Relaxed structures: RbMgAs

In RbMgAs, a fraction x of the As atoms was replaced by Bi. Every composition used one cell of 12 atoms with 4 of these sites, and the atoms and the lattice relaxed.

Rb4Mg4BiAs3 (I4mm), relaxed in PBEsol (VASP):
{"group": "I4mm", "cell": {"a": 6.611, "c": 16.487}, "sites": [["As", "2a", 0, 0, 0.6636], ["As", "4b", 0, 0.5, 0.3415], ["Bi", "2a", 0, 0, 0.1496], ["Mg", "8c", 0.2432, 0.2432, 0.7532], ["Rb", "2a", 0, 0, 0.4256], ["Rb", "2a", 0, 0, 0.9231], ["Rb", "4b", 0, 0.5, 0.0711]]}

Rb4Mg4BiAs3 (I4mm), relaxed in r2SCAN (VASP):
{"group": "I4mm", "cell": {"a": 6.646, "c": 16.623}, "sites": [["As", "2a", 0, 0, 0.666], ["As", "4b", 0, 0.5, 0.3395], ["Bi", "2a", 0, 0, 0.1514], ["Mg", "8c", 0.2431, 0.2431, 0.7532], ["Rb", "2a", 0, 0, 0.4266], ["Rb", "2a", 0, 0, 0.9237], ["Rb", "4b", 0, 0.5, 0.0702]]}

Rb2Mg2BiAs (Imma), relaxed in PBEsol (VASP):
{"group": "Imma", "cell": {"a": 6.723, "b": 6.781, "c": 16.808}, "sites": [["As", "4e", 0, 0.25, 0.6635], ["Bi", "4e", 0, 0.25, 0.1497], ["Mg", "8g", 0.25, 0.0153, 0.75], ["Rb", "4e", 0, 0.25, 0.4266], ["Rb", "4e", 0, 0.25, 0.9238]]}

Rb2Mg2BiAs (Imma), relaxed in r2SCAN (VASP):
{"group": "Imma", "cell": {"a": 6.762, "b": 6.822, "c": 16.956}, "sites": [["As", "4e", 0, 0.25, 0.6659], ["Bi", "4e", 0, 0.25, 0.1514], ["Mg", "8g", 0.25, 0.0155, 0.75], ["Rb", "4e", 0, 0.25, 0.4276], ["Rb", "4e", 0, 0.25, 0.9244]]}

Rb4Mg4Bi3As (I4mm), relaxed in PBEsol (VASP):
{"group": "I4mm", "cell": {"a": 6.865, "c": 17.064}, "sites": [["As", "2a", 0, 0, 0.8373], ["Bi", "2a", 0, 0, 0.3504], ["Bi", "4b", 0, 0.5, 0.1523], ["Mg", "8c", 0.2413, 0.2413, 0.7529], ["Rb", "2a", 0, 0, 0.0733], ["Rb", "2a", 0, 0, 0.5752], ["Rb", "4b", 0, 0.5, 0.4238]]}

Rb4Mg4Bi3As (I4mm), relaxed in r2SCAN (VASP):
{"group": "I4mm", "cell": {"a": 6.91, "c": 17.218}, "sites": [["As", "2a", 0, 0, 0.835], ["Bi", "2a", 0, 0, 0.3489], ["Bi", "4b", 0, 0.5, 0.1542], ["Mg", "8c", 0.2412, 0.2412, 0.7529], ["Rb", "2a", 0, 0, 0.0723], ["Rb", "2a", 0, 0, 0.5746], ["Rb", "4b", 0, 0.5, 0.4246]]}

RbMgBi (P4/nmm), relaxed in HSE06 (VASP):
{"group": "P4/nmm", "origin": 2, "cell": {"a": 4.97, "c": 8.764}, "sites": [["Bi", "2c", 0.25, 0.25, 0.1926], ["Mg", "2a", 0.25, 0.75, 0], ["Rb", "2c", 0.25, 0.25, 0.6523]]}

RbMgBi (P4/nmm), relaxed in PBEsol (VASP):
{"group": "P4/nmm", "origin": 2, "cell": {"a": 4.934, "c": 8.647}, "sites": [["Bi", "2c", 0.25, 0.25, 0.1966], ["Mg", "2a", 0.25, 0.75, 0], ["Rb", "2c", 0.25, 0.25, 0.6516]]}
